Relaxed structures: Au(001) on KBr(001) (rock salt structure)

The metal film is strained to fit the substrate, and the learned potential PET-MAD placed it. DFT then relaxed the substrate's upper half and the film's two nearest planes, with the rest of the film rigid.

The substrate's slab alone (15 Br and 15 K atoms), relaxed in r2SCAN+rVV10:
30
Lattice="4.6221 9.2442 0 -9.2442 4.6221 0 0 0 27.0909" pbc="T T F"
Br -2.311 2.307 5.5
K -4.62 4.617 5.517
K 0.002 4.617 5.517
Br -6.933 6.929 5.5
Br -2.311 6.929 5.5
Br 2.312 6.929 5.5
K -4.62 9.239 5.517
K 0.002 9.239 5.517
Br -2.311 11.551 5.5
K -4.62 13.861 5.517
Br 0 0 8.8
K -2.311 2.311 8.8
Br -4.622 4.622 8.8
Br 0 4.622 8.8
K -6.933 6.933 8.8
K -2.311 6.933 8.8
K 2.311 6.933 8.8
Br -4.622 9.244 8.8
Br 0 9.244 8.8
K -2.311 11.555 8.8
K 0.001 0.001 12.086
Br -2.316 2.309 12.097
K -4.621 4.623 12.086
K 0.001 4.623 12.086
Br -6.938 6.932 12.097
Br -2.316 6.932 12.097
Br 2.306 6.932 12.097
K -4.621 9.245 12.086
K 0.001 9.245 12.086
Br -2.316 11.554 12.097

The strained film alone (52 Au atoms), relaxed in r2SCAN+rVV10:
52
Lattice="4.6221 9.2442 0 -9.2442 4.6221 0 0 0 27.0909" pbc="T T F"
Au -0.349 0.258 14.289
Au -1.771 2.747 14.289
Au -5.682 3.814 14.289
Au 0.717 4.169 14.289
Au -3.194 5.236 14.289
Au -7.105 6.302 14.289
Au -0.705 6.658 14.289
Au -4.616 7.725 14.289
Au 1.784 8.08 14.289
Au -2.127 9.147 14.289
Au -6.038 10.213 14.289
Au 0.362 10.569 14.289
Au -3.549 11.636 14.289
Au 0.185 2.216 16.352
Au -3.726 3.282 16.352
Au -7.637 4.349 16.352
Au -1.237 4.704 16.352
Au -5.148 5.771 16.352
Au 1.252 6.127 16.352
Au -2.659 7.193 16.352
Au 3.741 7.549 16.352
Au -6.57 8.26 16.352
Au -0.17 8.615 16.352
Au -4.081 9.682 16.352
Au 2.319 10.038 16.352
Au -1.592 11.104 16.352
Au -0.343 0.266 18.445
Au -1.765 2.755 18.445
Au -5.676 3.821 18.445
Au 0.723 4.177 18.445
Au -3.188 5.244 18.445
Au -7.099 6.31 18.445
Au -0.699 6.666 18.445
Au -4.61 7.732 18.445
Au 1.79 8.088 18.445
Au -2.121 9.155 18.445
Au -6.032 10.221 18.445
Au 0.368 10.577 18.445
Au -3.543 11.643 18.445
Au 0.19 2.221 20.495
Au -3.721 3.288 20.495
Au -7.632 4.355 20.495
Au -1.232 4.71 20.495
Au -5.143 5.777 20.495
Au 1.257 6.132 20.495
Au -2.654 7.199 20.495
Au 3.746 7.555 20.495
Au -6.565 8.266 20.495
Au -0.165 8.621 20.495
Au -4.076 9.688 20.495
Au 2.323 10.043 20.495
Au -1.587 11.11 20.495
